Relaxed structures from a DFT study of interstitial H in amorphous In-Ga oxide (In:Ga = 3:1)

They can include metastable forms and reference structures, such as a clean host or a free molecule. Learned potentials proposed many of the starting structures, and made any amorphous part.

A periodic cell (Ga18HIn54O108, charge +1), relaxed in r2SCAN:
181
Lattice="13.3577 0 0 0 13.3577 0 0 0 13.3577" pbc="T T T"
O 2.169 0.003 0.013
O 8.746 2.187 0.067
In 8.252 6.736 0.098
Ga 11.687 10.396 0.16
In 13.257 4.689 0.28
In 0.96 8.798 0.288
O 11.714 8.565 0.492
O 8.216 8.754 0.544
O 11.573 5.953 0.562
O 2.757 10.118 0.7
O 6.333 6.161 0.798
O 0.073 10.592 0.758
O 11.713 3.139 0.904
Ga 11.497 13.266 0.889
O 3.565 2.523 1.001
O 10.608 11.611 0.97
In 10.076 4.465 1.095
In 1.355 1.732 1.338
Ga 4.331 9.241 1.291
O 13.224 0.121 1.385
O 6.512 3.085 1.54
In 1.43 11.982 1.512
In 6.508 11.957 1.622
O 4.889 13.215 1.69
O 1.326 4.522 1.777
In 2.731 6.064 1.792
O 1.16 7.54 1.833
In 8.203 1.945 2.05
O 9.324 6.283 2.035
O 10.434 0.62 2.248
O 4.095 7.66 2.202
Ga 4.832 3.134 2.26
In 11.34 7.211 2.263
Ga 8.322 9.09 2.289
O 5.372 10.329 2.292
O 7.821 0.015 2.508
O 2.252 0.38 2.807
O 4.304 4.851 2.809
O 8.01 10.806 2.8
In 11.433 2.321 2.903
O 9.474 3.397 2.859
In 5.799 6.493 2.861
In 9.717 12.079 2.943
O 0.141 2.343 3.13
O 9.829 8.543 3.248
O 11.996 5.334 3.401
O 7.072 8.202 3.427
In 4.236 0.276 3.611
O 1.204 11.07 3.565
In 0.522 4.352 3.728
O 11.25 10.913 3.735
In 1.115 8.033 3.764
O 4.928 2.216 3.898
O 12.428 7.968 4.029
O 1.84 6.061 4.099
O 7.25 5.426 4.225
In 8.681 6.914 4.18
In 6.266 10.294 4.21
O 5.881 12.486 4.322
Ga 7.396 0.125 4.363
Ga 12.893 11.393 4.364
In 1.194 1.049 4.531
O 7.564 1.962 4.531
O 12.805 13.19 4.512
O 2.091 3.211 4.773
In 3.438 4.884 4.824
O 10.801 2.283 4.903
O 8.876 12.585 4.91
O 4.746 6.651 4.971
In 10.933 9.262 5.016
In 9.055 3.457 5.055
O 4.419 10.178 5.129
In 2.607 11.133 5.178
O 2.033 8.961 5.265
In 12.033 6.165 5.352
O 2.975 13.252 5.394
Ga 6.068 2.618 5.54
O 10.286 7.276 5.606
In 3.965 8.304 5.938
O 7.538 10.192 5.862
O 12.748 10.304 5.924
In 11.663 0.764 5.98
O 4.915 4.012 6.013
O 13.09 4.47 5.974
In 6.282 5.697 6.213
O 10.241 4.769 6.317
Ga 8.915 11.498 6.415
O 0.371 1.422 6.458
O 7.485 3.817 6.532
O 7.766 7.174 6.49
O 5.752 1.154 6.647
O 10.077 10.081 6.733
In 1.386 3.228 6.797
H 5.191 11.472 6.896
O 13.28 7.236 7.016
In 0.851 9.223 7.048
O 10.555 12.667 6.959
O 2.443 5.086 7.079
Ga 7.241 8.883 7.117
O 2.15 10.851 7.225
In 3.767 0.584 7.274
O 5.425 8.798 7.353
In 11.698 3.815 7.501
In 9.437 6.338 7.478
O 5.135 12.174 7.566
Ga 1.533 6.498 7.729
O 2.682 7.941 7.693
O 11.191 1.849 7.774
O 3.073 2.448 7.779
In 11.612 11.048 7.885
Ga 6.768 0.238 7.973
O 5.161 6.073 8.028
O 8.017 12.154 7.963
In 4.165 4.237 8.101
O 13.252 12.462 8.059
O 8.173 1.481 8.184
O 0.157 3.172 8.536
Ga 1.504 11.809 8.646
In 9.775 0.309 8.687
O 10.278 7.7 8.743
In 13.03 1.07 8.786
In 7.721 3.43 8.759
O 7.901 9.066 8.789
O 12.996 9.608 8.809
O 5.68 3.252 9.008
In 4.509 7.937 9.003
O 2.876 13.027 9.014
O 11.749 5.243 9.113
In 12.271 7.438 9.131
O 8.851 5.124 9.179
O 0.884 6.524 9.478
O 10.136 11.433 9.5
O 5.882 0.294 9.647
Ga 8.395 10.685 9.593
In 4.758 11.726 9.614
O 11.444 0.283 9.895
O 4.046 9.812 9.899
In 0.327 4.488 10.082
In 8.915 7.848 10.349
O 6.715 11.119 10.39
O 1.224 11.385 10.448
O 0.523 1.28 10.688
In 5.433 2.169 10.704
Ga 13.336 9.974 10.749
O 2.252 4.611 10.795
In 10.318 4.773 10.794
O 4.044 7.049 10.782
O 7.674 2.714 10.89
O 10.514 2.712 10.939
O 12.352 8.368 11.017
Ga 10.872 12.416 11.115
O 9.003 13.355 11.06
In 2.125 0.05 11.173
O 8.835 9.728 11.208
In 2.079 6.709 11.372
O 3.515 1.752 11.516
In 7.009 12.861 11.526
O 10.241 6.723 11.615
O 7.179 7.368 11.626
O 1.598 8.966 11.649
O 3.945 12.17 11.605
Ga 9.154 1.76 11.68
O 12.398 4.307 11.678
O 11.941 10.989 11.742
In 3.394 10.116 11.871
In 12.393 2.118 11.983
O 5.251 4.122 12.031
In 7.027 9.579 12.28
In 5.235 6.38 12.358
O 11.247 0.427 12.524
O 6.088 1.11 12.473
In 3.062 3.647 12.478
Ga 11.869 7.255 12.463
O 0.39 6.654 12.662
O 8.772 4.808 12.823
In 7.063 3.496 12.897
O 5.008 9.015 12.889
O 0.947 2.861 13
O 3.232 5.814 13.123
O 7.026 11.519 13.094
In 4.205 0.607 13.283

A periodic cell (Ga18HIn54O108, charge +1), relaxed in HSE06:
181
Lattice="13.3577 0 0 0 13.3577 0 0 0 13.3577" pbc="T T T"
O 8.728 2.234 0.099
Ga 11.674 10.37 0.12
In 8.187 6.731 0.229
In 1.05 8.808 0.239
In 13.245 4.678 0.277
O 11.655 8.558 0.488
O 11.569 5.955 0.59
O 8.219 8.744 0.6
O 0.103 10.585 0.556
O 6.273 6.174 0.839
O 2.787 10.193 0.751
O 11.704 3.166 0.943
Ga 11.55 13.235 0.892
O 3.563 2.527 1.011
O 10.643 11.599 0.961
In 10.082 4.479 1.136
In 1.352 1.665 1.333
Ga 4.339 9.282 1.316
O 13.281 0.039 1.383
O 6.48 3.113 1.538
In 1.475 11.914 1.458
In 6.531 11.971 1.606
O 4.922 13.226 1.696
O 1.312 4.575 1.763
In 2.725 6.09 1.774
O 1.192 7.594 1.816
In 8.153 1.998 2.066
O 9.327 6.276 2.099
O 4.078 7.692 2.204
O 10.509 0.59 2.253
Ga 4.809 3.169 2.275
In 11.323 7.219 2.267
Ga 8.307 9.125 2.337
O 5.394 10.361 2.31
O 7.834 0.055 2.477
O 2.278 0.378 2.807
O 4.267 4.875 2.823
O 8.017 10.85 2.794
In 11.427 2.318 2.902
O 9.461 3.388 2.891
In 5.749 6.54 2.898
In 9.741 12.087 2.92
O 0.145 2.332 3.109
O 9.809 8.546 3.268
O 12.011 5.33 3.42
O 7.055 8.24 3.45
O 1.197 11.053 3.536
In 4.246 0.282 3.608
In 0.526 4.347 3.696
O 11.256 10.9 3.7
In 1.104 8.028 3.752
O 4.933 2.218 3.887
O 12.421 7.965 4.012
O 1.804 6.069 4.105
O 7.178 5.503 4.208
In 8.657 6.928 4.194
In 6.229 10.332 4.229
Ga 7.414 0.129 4.326
Ga 12.89 11.387 4.326
O 5.889 12.513 4.327
In 1.209 1.052 4.509
O 12.844 13.173 4.521
O 7.563 1.958 4.553
O 2.073 3.242 4.77
In 3.406 4.916 4.83
O 10.819 2.263 4.899
O 8.886 12.582 4.856
O 4.693 6.679 4.987
In 10.926 9.263 4.993
In 9.082 3.4 5.112
O 4.381 10.2 5.144
In 2.564 11.132 5.173
In 12.044 6.162 5.346
O 1.999 8.958 5.263
O 2.973 13.236 5.383
Ga 6.054 2.63 5.531
O 10.298 7.26 5.594
O 7.49 10.203 5.87
O 12.718 10.305 5.892
In 11.722 0.771 5.97
O 4.906 4.033 5.978
O 13.089 4.485 6.001
In 3.933 8.332 5.953
In 6.267 5.721 6.188
O 0.402 1.425 6.428
O 10.232 4.75 6.351
Ga 8.861 11.519 6.365
O 7.475 3.835 6.513
O 7.781 7.171 6.484
O 5.712 1.198 6.67
O 10.034 10.11 6.67
In 1.386 3.227 6.796
H 5.099 11.489 6.877
O 10.565 12.695 6.902
O 13.282 7.244 7.039
In 0.792 9.218 7.026
O 2.435 5.078 7.11
Ga 7.238 8.875 7.117
O 2.063 10.847 7.21
In 3.733 0.566 7.274
O 5.429 8.75 7.339
In 11.725 3.814 7.497
In 9.454 6.354 7.466
O 5.058 12.18 7.552
O 11.215 1.856 7.745
O 3.082 2.442 7.747
Ga 1.535 6.507 7.741
O 2.682 7.943 7.699
In 11.552 11.07 7.811
O 7.999 12.309 7.83
Ga 6.767 0.348 7.971
O 5.188 6.036 8.006
In 4.188 4.212 8.057
O 13.201 12.466 8.102
O 8.175 1.576 8.251
In 9.745 0.315 8.594
O 0.173 3.137 8.553
Ga 1.458 11.795 8.653
In 12.992 1.062 8.82
In 7.697 3.509 8.791
O 10.294 7.673 8.767
O 7.917 9.015 8.787
O 12.848 9.626 8.75
O 5.675 3.272 9.048
In 4.529 7.887 8.992
O 2.816 13.014 9.015
O 11.783 5.222 9.102
O 8.853 5.178 9.206
In 12.277 7.43 9.187
O 0.887 6.507 9.488
O 10.057 11.47 9.454
O 5.88 0.297 9.638
In 4.809 11.695 9.581
Ga 8.437 10.578 9.654
O 11.35 0.327 9.873
O 4.173 9.769 9.889
In 0.36 4.482 10.069
In 8.901 7.724 10.367
O 6.781 11.129 10.357
O 1.168 11.269 10.43
Ga 13.082 10.125 10.632
O 0.509 1.187 10.707
In 5.453 2.164 10.727
O 4.129 6.928 10.738
O 2.248 4.581 10.835
In 10.402 4.755 10.757
O 7.658 2.76 10.929
O 10.504 2.726 10.995
O 12.5 8.421 11.057
Ga 10.772 12.514 11.131
In 2.176 0.045 11.163
O 8.986 0.022 11.171
O 8.845 9.608 11.226
In 2.143 6.663 11.391
O 3.534 1.751 11.533
O 10.402 6.689 11.506
O 3.94 12.122 11.53
In 7.004 12.832 11.525
Ga 9.12 1.804 11.708
O 12.447 4.247 11.661
O 7.213 7.314 11.69
O 11.768 11.022 11.691
O 1.936 8.74 11.771
In 3.499 10.074 11.847
In 12.421 2.106 11.986
O 5.263 4.096 12.062
In 7.069 9.536 12.332
In 5.252 6.316 12.351
O 11.302 0.443 12.546
O 6.084 1.063 12.463
In 3.056 3.63 12.506
Ga 11.921 7.253 12.483
O 0.379 6.599 12.643
In 7.08 3.548 12.92
O 8.764 4.867 12.905
O 5.059 9.052 12.934
O 0.939 2.825 13.038
O 3.259 5.774 13.135
O 7.031 11.49 13.086
In 4.22 0.647 13.318
O 2.219 13.339 13.355

A periodic cell (Ga18In54O108), relaxed in r2SCAN:
180
Lattice="13.3577 0 0 0 13.3577 0 0 0 13.3577" pbc="T T T"
O 8.801 2.235 0.097
In 8.271 6.761 0.1
Ga 11.708 10.4 0.168
In 13.293 4.711 0.275
In 1.004 8.817 0.279
O 11.724 8.568 0.488
O 8.237 8.781 0.539
O 11.597 5.956 0.555
O 2.79 10.148 0.695
O 6.351 6.191 0.791
O 0.096 10.594 0.766
O 11.75 3.142 0.881
Ga 11.524 13.263 0.897
O 3.591 2.541 0.988
O 10.634 11.613 0.986
In 10.096 4.459 1.057
In 1.383 1.737 1.325
Ga 4.368 9.264 1.276
O 13.255 0.123 1.38
O 6.544 3.14 1.539
In 1.466 11.987 1.51
In 6.541 11.99 1.637
O 4.879 13.197 1.682
O 1.351 4.551 1.779
In 2.754 6.091 1.783
O 1.182 7.564 1.831
O 9.348 6.283 2.018
In 8.207 1.981 2.077
Ga 4.854 3.162 2.237
O 4.117 7.68 2.179
O 5.484 10.3 2.24
O 10.474 0.627 2.258
In 11.355 7.215 2.257
Ga 8.333 9.118 2.287
O 7.849 0.043 2.523
O 2.267 0.397 2.793
O 9.525 3.423 2.847
O 4.321 4.874 2.791
O 8.05 10.829 2.82
In 11.463 2.335 2.895
In 5.819 6.518 2.853
In 9.734 12.108 2.969
O 0.168 2.358 3.12
O 9.85 8.552 3.234
O 12.024 5.345 3.401
O 7.102 8.206 3.421
In 4.248 0.3 3.604
O 1.234 11.08 3.577
In 0.551 4.366 3.729
O 11.267 10.932 3.749
In 1.13 8.062 3.759
O 4.954 2.239 3.863
O 12.443 7.979 4.022
O 1.863 6.085 4.101
O 7.275 5.437 4.213
In 8.703 6.928 4.168
In 6.278 10.321 4.221
O 5.895 12.491 4.261
Ga 7.391 0.158 4.39
Ga 12.922 11.397 4.372
In 1.208 1.047 4.523
O 7.604 2.008 4.454
O 12.817 13.195 4.51
O 2.119 3.222 4.759
In 3.461 4.892 4.806
O 10.831 2.291 4.899
O 4.769 6.65 4.948
O 4.365 10.06 4.898
O 8.866 12.611 4.939
In 9.097 3.479 5.04
In 10.945 9.271 5.011
In 2.664 11.142 5.2
O 2.014 8.963 5.29
In 12.057 6.176 5.352
O 2.989 13.26 5.372
Ga 6.11 2.655 5.496
O 10.304 7.283 5.598
O 7.589 10.169 5.83
In 3.962 8.293 5.907
O 12.759 10.311 5.928
In 11.681 0.769 5.987
O 4.952 4.037 5.986
O 13.129 4.482 5.97
In 6.306 5.718 6.203
O 10.288 4.782 6.302
O 0.38 1.438 6.44
Ga 8.922 11.492 6.423
O 5.838 1.178 6.538
O 7.53 3.833 6.511
O 7.79 7.182 6.489
O 10.098 10.082 6.736
In 1.429 3.216 6.791
O 13.291 7.237 7.021
O 10.567 12.673 6.956
O 2.466 5.083 7.081
Ga 7.247 8.897 7.108
In 0.862 9.235 7.06
O 2.159 10.867 7.233
In 3.849 0.558 7.262
O 5.432 8.78 7.301
In 11.738 3.817 7.488
In 9.45 6.329 7.472
O 5.192 12.341 7.633
O 3.138 2.437 7.725
Ga 1.55 6.497 7.722
O 2.696 7.941 7.686
O 11.202 1.862 7.779
In 11.621 11.055 7.888
Ga 6.707 0.155 7.963
O 5.18 6.079 8.012
O 8.055 12.1 8.003
O 8.151 1.419 8.15
In 4.207 4.231 8.076
O 13.248 12.475 8.059
O 0.196 3.168 8.53
Ga 1.51 11.837 8.646
In 9.766 0.292 8.687
In 7.756 3.374 8.727
O 10.292 7.688 8.74
In 13.032 1.076 8.809
O 7.905 9.068 8.784
O 12.999 9.607 8.807
O 5.716 3.266 9.01
In 4.527 7.956 8.979
O 2.81 13.098 9.031
O 8.891 5.072 9.144
O 11.781 5.239 9.105
In 12.288 7.436 9.13
O 0.904 6.527 9.474
O 10.166 11.43 9.511
Ga 8.395 10.705 9.573
In 4.798 11.743 9.556
O 6 0.337 9.766
O 11.436 0.296 9.897
O 4.068 9.826 9.874
In 0.354 4.485 10.079
In 8.94 7.876 10.349
O 6.726 11.106 10.419
O 1.228 11.383 10.444
O 0.522 1.299 10.71
In 5.481 2.188 10.718
Ga 13.348 9.986 10.744
O 2.274 4.622 10.795
In 10.334 4.777 10.778
O 4.072 7.053 10.758
O 7.726 2.724 10.897
O 10.548 2.723 10.972
O 12.382 8.374 11.014
In 2.157 0.08 11.148
Ga 10.88 12.422 11.122
O 9.031 13.355 11.098
O 8.864 9.749 11.199
In 2.107 6.723 11.361
O 3.549 1.776 11.512
In 7.017 12.885 11.536
O 10.279 6.731 11.591
O 7.208 7.387 11.622
O 1.638 8.972 11.644
O 3.977 12.188 11.573
Ga 9.191 1.761 11.707
O 12.428 4.333 11.677
In 3.427 10.143 11.841
O 11.958 10.996 11.752
In 12.411 2.141 12.019
O 5.284 4.15 12.027
In 5.262 6.413 12.346
In 7.049 9.618 12.267
O 11.271 0.435 12.536
O 6.13 1.161 12.532
In 3.099 3.667 12.473
Ga 11.896 7.261 12.459
O 0.42 6.675 12.663
O 8.789 4.839 12.8
In 7.093 3.508 12.891
O 5.026 9.025 12.864
O 0.982 2.885 13.003
O 3.258 5.836 13.114
O 7.061 11.551 13.106
In 4.233 0.616 13.271
O 2.193 0.015 13.355

A periodic cell (Ga18HIn54O108, charge -1), relaxed in r2SCAN:
181
Lattice="13.3577 0 0 0 13.3577 0 0 0 13.3577" pbc="T T T"
O 8.71 2.169 0.071
In 8.348 6.715 0.067
Ga 11.664 10.374 0.074
In 1.02 8.729 0.157
O 0.139 10.594 0.213
In 13.277 4.671 0.292
O 11.695 8.569 0.504
O 8.24 8.717 0.523
O 11.613 5.946 0.602
O 2.788 10.108 0.718
O 6.444 5.99 0.776
O 11.718 3.099 0.922
Ga 11.425 13.25 0.86
O 3.525 2.419 0.996
O 10.637 11.56 0.995
In 10.128 4.475 1.161
O 13.158 0.06 1.316
Ga 4.347 9.212 1.282
In 1.288 1.657 1.374
In 1.336 11.867 1.423
In 6.54 11.906 1.544
O 6.505 2.981 1.589
O 4.868 13.082 1.631
O 1.346 4.481 1.76
O 1.144 7.615 1.833
In 2.678 6.094 1.885
In 8.253 1.892 2.041
O 9.365 6.288 2.036
O 4.16 7.6 2.138
O 10.385 0.619 2.234
Ga 4.793 2.999 2.23
O 5.503 10.232 2.215
In 11.41 7.219 2.293
Ga 8.355 9.032 2.268
O 7.749 -0.001 2.525
O 2.104 0.288 2.788
O 9.471 3.368 2.847
O 4.383 4.74 2.791
In 5.816 6.412 2.787
O 8.03 10.759 2.761
In 11.423 2.31 2.945
In 9.683 12.074 2.953
O 0.126 2.335 3.197
O 9.858 8.543 3.233
O 0.772 10.699 3.163
O 12.036 5.336 3.414
O 7.125 8.053 3.362
In 4.059 13.252 3.545
In 1.069 8.611 3.581
In 0.579 4.365 3.744
O 4.767 1.926 3.771
O 11.152 10.97 3.839
O 1.959 6.022 3.997
O 12.461 8.015 4.022
H 3.254 11.592 3.987
In 8.753 6.888 4.192
In 6.321 10.23 4.168
O 7.565 5.189 4.344
Ga 12.872 11.378 4.327
Ga 7.338 0.121 4.38
O 5.869 12.414 4.402
O 12.868 13.166 4.539
In 1.257 1.032 4.616
O 7.459 1.986 4.666
O 2.14 3.173 4.809
In 3.485 4.848 4.799
O 10.681 2.261 4.905
O 4.899 6.525 4.89
O 8.855 12.625 4.871
In 10.908 9.264 5.034
O 4.52 9.808 4.984
In 8.981 3.578 5.086
Ga 5.726 2.357 5.304
O 2.03 8.75 5.308
In 12.12 6.221 5.354
O 2.968 0.146 5.612
O 10.331 7.29 5.601
O 7.564 10.19 5.831
O 5.043 3.933 5.947
In 3.934 8.082 5.904
O 12.732 10.304 5.899
In 3.58 11.386 5.914
In 11.669 0.794 5.95
O 13.19 4.51 5.984
O 10.44 4.82 6.24
In 6.396 5.644 6.196
O 7.793 7.232 6.37
Ga 8.867 11.543 6.376
O 0.319 1.479 6.492
O 5.654 1.219 6.729
O 10.026 10.123 6.729
In 1.414 3.255 6.821
O 10.545 12.704 6.904
O 7.936 4.357 6.957
O 2.507 5.125 7.026
In 0.865 9.237 6.961
O 13.276 7.245 7.06
Ga 7.199 8.875 7.058
O 5.392 8.74 7.316
In 9.37 6.209 7.424
O 2.159 10.796 7.365
In 3.708 0.7 7.522
In 11.76 3.827 7.489
O 4.735 12.172 7.495
Ga 1.54 6.495 7.729
O 2.72 7.898 7.741
O 11.182 1.878 7.758
In 11.563 11.073 7.821
O 7.952 12.39 7.787
O 3.047 2.578 7.948
O 5.231 6.06 7.94
Ga 6.772 0.449 7.983
In 4.223 4.278 8.091
O 13.196 12.445 8.088
O 8.152 1.677 8.291
In 9.707 0.365 8.58
O 0.171 3.169 8.561
O 10.268 7.619 8.666
O 7.851 8.963 8.749
Ga 1.422 11.775 8.714
In 12.987 1.067 8.794
O 12.882 9.622 8.755
In 7.716 3.62 8.956
In 4.55 7.891 8.997
O 5.681 3.298 9.091
In 12.257 7.426 9.115
O 2.61 13.135 9.126
O 11.731 5.203 9.167
O 10.001 11.441 9.421
O 8.789 5.388 9.475
O 0.882 6.465 9.475
In 4.802 11.648 9.483
O 5.825 0.313 9.609
Ga 8.43 10.493 9.631
O 11.341 0.268 9.829
O 4.185 9.739 9.931
In 0.297 4.475 10.117
In 8.825 7.59 10.243
O 6.768 11.089 10.292
O 1.126 11.272 10.501
O 0.407 1.244 10.732
O 4.15 6.791 10.674
Ga 13.056 10.095 10.653
In 5.417 2.186 10.774
O 10.477 2.706 10.948
O 2.191 4.545 10.899
In 10.349 4.777 10.901
O 7.631 2.782 10.982
O 12.454 8.381 11.036
O 8.917 0.02 11.052
Ga 10.692 12.475 11.065
In 2.066 0.061 11.191
O 8.825 9.492 11.165
In 2.162 6.634 11.364
O 3.484 1.733 11.542
O 3.979 12.128 11.517
In 6.938 12.804 11.46
O 11.653 10.98 11.636
Ga 9.104 1.77 11.687
O 12.379 4.276 11.728
O 10.275 6.755 11.668
O 7.155 7.259 11.655
O 1.939 8.71 11.682
In 3.466 10.097 11.863
In 12.339 2.106 12.043
O 5.231 4.056 12.116
In 7.041 9.477 12.262
In 5.24 6.331 12.388
O 11.132 0.433 12.51
O 6.063 1.022 12.465
Ga 11.897 7.259 12.488
In 3.034 3.61 12.566
O 0.383 6.615 12.64
O 8.863 4.774 12.844
O 5.043 8.933 12.883
O 0.911 2.791 13.041
In 7.074 3.572 13
O 7.078 11.446 13.02
O 3.25 5.792 13.19
In 4.175 0.52 13.255
O 2.139 13.279 13.343

A periodic cell (Ga18HIn54O108, charge -1), relaxed in HSE06:
181
Lattice="13.3577 0 0 0 13.3577 0 0 0 13.3577" pbc="T T T"
O 8.689 2.111 0.052
In 1.041 8.742 0.136
Ga 11.65 10.356 0.055
In 8.273 6.688 0.154
O 0.12 10.572 0.205
In 13.278 4.676 0.284
O 11.656 8.558 0.489
O 11.626 5.944 0.617
O 8.22 8.695 0.567
O 2.775 10.162 0.701
O 6.363 6.064 0.82
O 11.716 3.099 0.914
Ga 11.44 13.226 0.853
O 3.553 2.445 1.009
O 10.64 11.549 0.983
In 10.146 4.487 1.174
O 13.177 0.028 1.3
Ga 4.327 9.282 1.281
In 1.265 1.632 1.377
In 1.345 11.846 1.383
In 6.541 11.908 1.542
O 6.522 2.977 1.583
O 4.867 13.07 1.629
O 1.328 4.525 1.752
O 1.15 7.664 1.827
In 2.648 6.125 1.877
In 8.271 1.894 2.021
O 9.382 6.28 2.063
O 4.087 7.675 2.139
O 10.415 0.595 2.232
Ga 4.819 3.039 2.243
In 11.404 7.223 2.29
Ga 8.325 9.033 2.309
O 5.499 10.251 2.254
O 7.753 0.015 2.507
O 2.116 0.315 2.783
O 9.494 3.34 2.828
O 4.392 4.773 2.799
In 5.719 6.521 2.783
O 8.016 10.768 2.769
In 11.421 2.295 2.942
In 9.688 12.06 2.936
O 0.12 2.343 3.18
O 9.839 8.536 3.246
O 0.781 10.716 3.152
O 12.055 5.342 3.428
O 7.123 8.021 3.385
In 4.064 13.276 3.542
In 1.054 8.641 3.575
In 0.588 4.372 3.731
O 4.788 1.94 3.769
O 11.156 10.957 3.807
O 1.973 6.015 3.981
O 12.458 8.015 4
H 3.254 11.619 3.979
In 8.765 6.867 4.194
In 6.288 10.311 4.21
Ga 12.864 11.382 4.302
Ga 7.361 0.141 4.361
O 7.676 5.138 4.431
O 5.876 12.463 4.402
O 12.88 13.162 4.545
In 1.255 1.045 4.598
O 7.466 1.98 4.724
O 2.139 3.198 4.793
In 3.491 4.861 4.792
O 8.851 12.602 4.834
O 10.686 2.244 4.904
O 4.907 6.542 4.901
In 10.907 9.257 5.012
O 4.506 9.856 5.041
In 9.01 3.563 5.122
Ga 5.722 2.344 5.323
O 2.019 8.735 5.303
In 12.121 6.215 5.353
O 2.959 0.162 5.604
O 10.35 7.28 5.593
O 5.064 3.946 5.923
In 3.938 8.107 5.907
O 7.53 10.204 5.855
O 12.719 10.293 5.864
In 3.492 11.407 5.914
In 11.702 0.795 5.958
O 13.202 4.528 5.996
In 6.426 5.644 6.193
O 10.456 4.805 6.27
O 0.33 1.51 6.447
O 7.817 7.227 6.373
Ga 8.847 11.559 6.359
O 10.01 10.137 6.681
O 5.618 1.229 6.767
In 1.427 3.265 6.804
In 0.83 9.229 6.936
O 10.528 12.718 6.871
O 7.95 4.382 7.022
O 2.522 5.128 7.023
O 13.292 7.245 7.069
Ga 7.218 8.858 7.067
O 5.419 8.683 7.316
O 2.082 10.805 7.35
In 9.371 6.188 7.429
In 3.657 0.695 7.534
In 11.797 3.813 7.483
O 4.602 12.161 7.539
Ga 1.56 6.498 7.727
O 2.748 7.888 7.733
O 7.947 12.465 7.733
O 11.222 1.875 7.753
In 11.524 11.071 7.785
O 3.069 2.597 7.903
O 5.27 6.022 7.947
Ga 6.785 0.519 8.001
In 4.26 4.256 8.045
O 13.115 12.456 8.056
O 8.175 1.714 8.329
In 9.716 0.376 8.535
O 0.204 3.143 8.561
O 10.271 7.561 8.691
O 12.82 9.613 8.716
Ga 1.348 11.802 8.684
In 13.006 1.055 8.832
O 7.88 8.935 8.756
In 7.702 3.644 8.993
In 4.566 7.832 8.988
O 2.348 13.305 9.046
O 5.676 3.299 9.124
In 12.265 7.409 9.111
O 11.769 5.176 9.156
O 9.994 11.428 9.402
O 8.803 5.372 9.52
O 0.899 6.445 9.471
In 4.904 11.568 9.457
O 5.84 0.299 9.612
Ga 8.47 10.438 9.659
O 11.309 0.284 9.815
O 4.289 9.674 9.929
In 0.328 4.456 10.101
In 8.831 7.535 10.279
O 6.828 11.102 10.282
O 1.075 11.249 10.448
Ga 12.996 10.103 10.601
O 4.162 6.762 10.683
O 0.375 1.229 10.781
In 5.407 2.159 10.774
O 2.18 4.54 10.944
In 10.412 4.77 10.865
O 10.489 2.722 10.998
O 7.628 2.758 10.99
O 12.479 8.376 11.019
O 8.925 0.008 11.078
Ga 10.692 12.491 11.057
In 2.079 0.077 11.166
O 8.819 9.434 11.19
In 2.174 6.617 11.375
O 3.908 12.1 11.356
In 6.961 12.798 11.466
O 3.485 1.741 11.556
O 10.327 6.705 11.641
O 11.62 10.974 11.62
Ga 9.115 1.76 11.674
O 12.424 4.266 11.716
O 7.155 7.229 11.701
O 2.009 8.677 11.707
In 3.492 10.09 11.814
In 12.342 2.117 12.079
O 5.251 4.034 12.139
In 7.058 9.454 12.306
O 6.031 0.985 12.45
In 5.244 6.255 12.373
O 11.16 0.425 12.511
Ga 11.908 7.256 12.486
In 3.029 3.61 12.592
O 0.39 6.63 12.646
O 8.816 4.774 12.93
O 5.052 9.043 12.903
In 7.089 3.515 12.988
O 7.073 11.441 13.022
O 0.924 2.787 13.078
O 3.26 5.776 13.204
In 4.163 0.582 13.301
O 2.168 13.267 13.322
